Relaxed crystal structures

MgTaN2 (R-3m), relaxed in r2SCAN:
{"group": "R-3m", "cell": {"a": 3.044, "c": 15.501}, "sites": [["Mg", "3a", 0, 0, 0], ["Ta", "3b", 0, 0, 0.5], ["N", "6c", 0, 0, 0.2478]]}
